Relaxed structures: Pnma Ca2GeO4(010) on Fm-3m CaF2(110)

1 cell of Ca2GeO4(010) on 3 of CaF2(110), with [001] along [001]; the film is strained by +3.6% and +1.4% in the plane and −1.9% along its normal. The learned potential PET-MAD placed the film on the substrate, for up to three pairs of terminations. DFT then relaxed up to 6 Å on each side of the interface, with the rest of the substrate held and the rest of the film rigid, and the same atoms of each slab alone.

The interface (54 Ca, 60 F, 12 Ge and 48 O atoms), relaxed in r2SCAN+rVV10:
174
Lattice="0 5.4269 0 -11.5121 0 0 0 0 51.84" pbc="T T F"
F -11.509 1.426 6.645
F -7.672 1.426 6.645
F -3.835 1.426 6.645
F -11.509 4 6.653
F -7.671 4 6.653
F -3.834 4 6.653
Ca -9.591 2.713 6.832
Ca -5.753 2.713 6.832
Ca -1.916 2.713 6.832
Ca -11.511 0 8.504
Ca -7.673 0 8.504
Ca -3.836 0 8.504
F -9.591 1.349 8.607
F -5.754 1.349 8.607
F -1.917 1.349 8.607
F -9.591 4.078 8.608
F -5.754 4.078 8.608
F -1.916 4.078 8.608
F -11.511 1.355 10.49
F -7.673 1.355 10.49
F -3.836 1.355 10.49
Ca -9.593 2.713 10.526
Ca -5.755 2.713 10.526
Ca -1.918 2.713 10.526
F -7.674 4.071 10.491
F -3.836 4.071 10.491
F 0.001 4.071 10.491
Ca -7.675 0 12.42
Ca -3.837 0 12.42
Ca 0 0 12.42
F -9.593 1.357 12.42
F -5.756 1.357 12.42
F -1.919 1.357 12.42
F -9.593 4.07 12.42
F -5.756 4.07 12.42
F -1.919 4.07 12.42
F -7.675 1.357 14.339
F -3.837 1.357 14.339
F 0 1.357 14.339
Ca -9.593 2.713 14.339
Ca -5.756 2.713 14.339
Ca -1.919 2.713 14.339
F -7.675 4.07 14.339
F -3.837 4.07 14.339
F 0 4.07 14.339
Ca -7.675 0 16.258
Ca -3.837 0 16.258
Ca 0 0 16.258
F -9.593 1.357 16.258
F -5.756 1.357 16.258
F -1.919 1.357 16.258
F -9.593 4.07 16.258
F -5.756 4.07 16.258
F -1.919 4.07 16.258
F -7.675 1.357 18.176
F -3.837 1.357 18.176
F 0 1.357 18.176
Ca -9.593 2.713 18.176
Ca -5.756 2.713 18.176
Ca -1.919 2.713 18.176
F -7.675 4.07 18.176
F -3.837 4.07 18.176
F 0 4.07 18.176
Ca -3.796 0.04 20.092
F -9.624 1.294 20.061
F -5.721 1.36 20.052
F -1.929 1.364 20.072
F -9.613 4.01 20.114
F -5.783 4.099 20.088
Ca -7.694 5.406 20.058
F -1.876 4.07 20.167
Ca -0.03 5.42 20.161
F -7.606 1.36 21.853
Ca -9.652 2.543 21.937
Ca -5.716 2.75 21.919
F -0.143 1.414 22.004
F -3.824 1.462 22.004
F -3.853 4.169 22.007
F -7.761 3.973 22.08
Ca -1.903 2.862 22.194
F -11.358 4.081 22.28
F -9.598 0.678 23.292
F -5.916 1.386 23.759
Ca -7.621 5.378 23.77
Ca -3.779 0.167 23.912
F -5.656 4.1 23.95
F -1.978 1.536 24.016
F -1.96 4.294 24.039
Ca -0.127 0.273 24.221
F -8.032 3.929 25.419
Ca -6.197 2.609 25.581
O -10.257 1.157 25.831
O -4.376 0.94 25.966
O -6.906 0.885 27.022
Ge -5.296 0.133 27.243
O -1.186 1.356 27.213
Ge -11.041 1.983 27.171
O -10.943 3.724 27.231
O -5.229 3.803 27.218
Ca -9.047 5.087 27.246
Ca -3.135 2.318 27.429
O -10.297 1.158 28.595
O -4.633 0.925 28.68
Ca -0.655 5.07 28.681
Ca -6.467 2.433 28.856
O -8.236 3.959 29.111
O -2.535 3.624 29.154
O -1.747 1.04 30.474
O -7.481 1.095 30.484
Ca -9.662 2.399 30.465
Ge -1.729 2.796 30.512
O -0.13 3.577 30.488
O -5.882 3.984 30.5
Ge -7.496 4.765 30.51
Ca -3.855 5.139 30.546
O -2.514 3.599 31.888
O -8.281 3.963 31.879
Ca -0.655 5.141 32.148
Ca -6.415 2.429 32.151
O -4.548 0.897 32.42
O -10.31 1.26 32.413
Ge -5.317 0.086 33.809
O -6.936 0.847 33.811
O -1.178 1.272 33.807
Ge -11.072 2.053 33.809
Ca -3.195 2.435 33.81
O -11.07 3.812 33.81
O -5.356 3.756 33.81
Ca -8.957 5.125 33.812
O -4.545 0.896 35.196
O -10.312 1.26 35.205
Ca -6.411 2.428 35.47
Ca -0.659 5.142 35.468
O -2.518 3.601 35.734
O -8.281 3.962 35.742
O -1.755 1.048 37.128
O -7.469 1.102 37.128
Ca -9.633 2.422 37.129
Ge -1.756 2.806 37.13
O -0.138 3.588 37.129
O -5.893 4.01 37.13
Ge -7.511 4.771 37.13
Ca -3.873 5.161 37.129
O -2.514 3.599 38.528
O -8.281 3.963 38.518
Ca -6.415 2.429 38.791
Ca -0.655 5.141 38.788
O -4.548 0.897 39.06
O -10.31 1.26 39.053
O -1.234 1.275 40.407
Ge -11.125 2.039 40.413
Ca -3.241 2.425 40.413
O -11.137 3.791 40.431
Ca -8.895 5.181 40.433
Ge -5.303 0.105 40.479
O -6.883 0.921 40.493
O -5.296 3.772 40.482
O -10.39 1.165 41.769
O -4.445 0.835 41.866
Ca -0.763 5.104 42.006
O -8.171 3.979 42.238
Ca -6.312 2.515 42.316
O -2.625 3.466 42.447
Ca -9.498 2.543 43.355
O -7.685 1.231 43.537
O -0.069 3.423 43.49
Ge -7.746 4.935 43.731
Ca -3.902 4.957 43.725
Ge -1.687 2.72 43.775
O -1.557 0.958 43.885
O -6.09 4.296 43.942
O -9.218 4.559 44.704
Ca -0.068 4.876 45.107
O -2.144 3.7 45.155

The strained slab of Pnma Ca2GeO4(010) alone (24 Ca, 12 Ge and 48 O atoms), relaxed in r2SCAN+rVV10:
84
Lattice="0 5.4269 0 -11.5121 0 0 0 0 33.6" pbc="T T F"
O -4.948 0.975 7.118
Ca -7.02 2.155 7.157
O -9.39 1.839 7.565
O -1.001 1.574 8.32
O -5.533 3.665 8.381
Ge -5.405 0 8.501
Ge -10.859 2.215 8.541
Ca -3.187 2.235 8.546
O -10.922 3.94 8.731
O -7.022 0.706 8.775
Ca -9.11 5.251 8.908
O -4.464 0.742 9.828
O -10.436 1.259 10.034
Ca -0.782 5.221 9.951
Ca -6.328 2.391 10.258
O -2.645 3.539 10.406
O -8.205 3.878 10.49
O -7.455 1.073 11.836
O -1.787 1.052 11.788
Ca -9.706 2.464 11.836
Ge -1.78 2.813 11.791
O -0.203 3.633 11.77
O -5.853 3.981 11.863
Ge -7.474 4.746 11.853
Ca -3.849 5.135 11.866
O -2.533 3.597 13.215
O -8.3 3.961 13.205
Ca -6.434 2.427 13.477
Ca -0.674 5.139 13.475
O -4.567 0.895 13.747
O -10.329 1.258 13.74
Ge -5.337 0.084 15.135
O -6.955 0.844 15.137
O -1.197 1.27 15.134
Ge -11.092 2.051 15.135
Ca -3.214 2.433 15.137
O -11.089 3.81 15.136
O -5.375 3.753 15.136
Ca -8.976 5.123 15.139
O -4.564 0.894 16.522
O -10.332 1.258 16.532
Ca -6.43 2.426 16.796
Ca -0.678 5.14 16.794
O -2.537 3.599 17.061
O -8.3 3.959 17.069
O -1.774 1.046 18.454
O -7.488 1.1 18.454
Ca -9.653 2.42 18.456
Ge -1.775 2.804 18.456
O -0.157 3.586 18.455
O -5.912 4.008 18.457
Ge -7.53 4.769 18.456
Ca -3.892 5.159 18.455
O -8.3 3.961 19.845
O -2.533 3.597 19.854
Ca -6.434 2.427 20.117
Ca -0.674 5.139 20.114
O -4.567 0.895 20.387
O -10.329 1.258 20.38
O -1.253 1.273 21.733
Ge -11.144 2.037 21.739
Ca -3.26 2.423 21.739
Ge -5.322 0.103 21.805
O -6.902 0.919 21.819
O -11.157 3.789 21.757
O -5.315 3.77 21.808
Ca -8.914 5.179 21.76
O -10.409 1.163 23.095
O -4.465 0.833 23.192
Ca -0.782 5.102 23.332
Ca -6.331 2.513 23.642
O -8.191 3.977 23.564
O -2.644 3.464 23.773
Ca -9.518 2.541 24.682
O -0.088 3.421 24.817
O -7.704 1.229 24.863
Ge -1.706 2.718 25.101
Ge -7.766 4.933 25.057
Ca -3.922 4.955 25.051
O -1.576 0.956 25.211
O -6.11 4.294 25.268
O -9.237 4.557 26.03
Ca -0.087 4.874 26.434
O -2.163 3.698 26.481
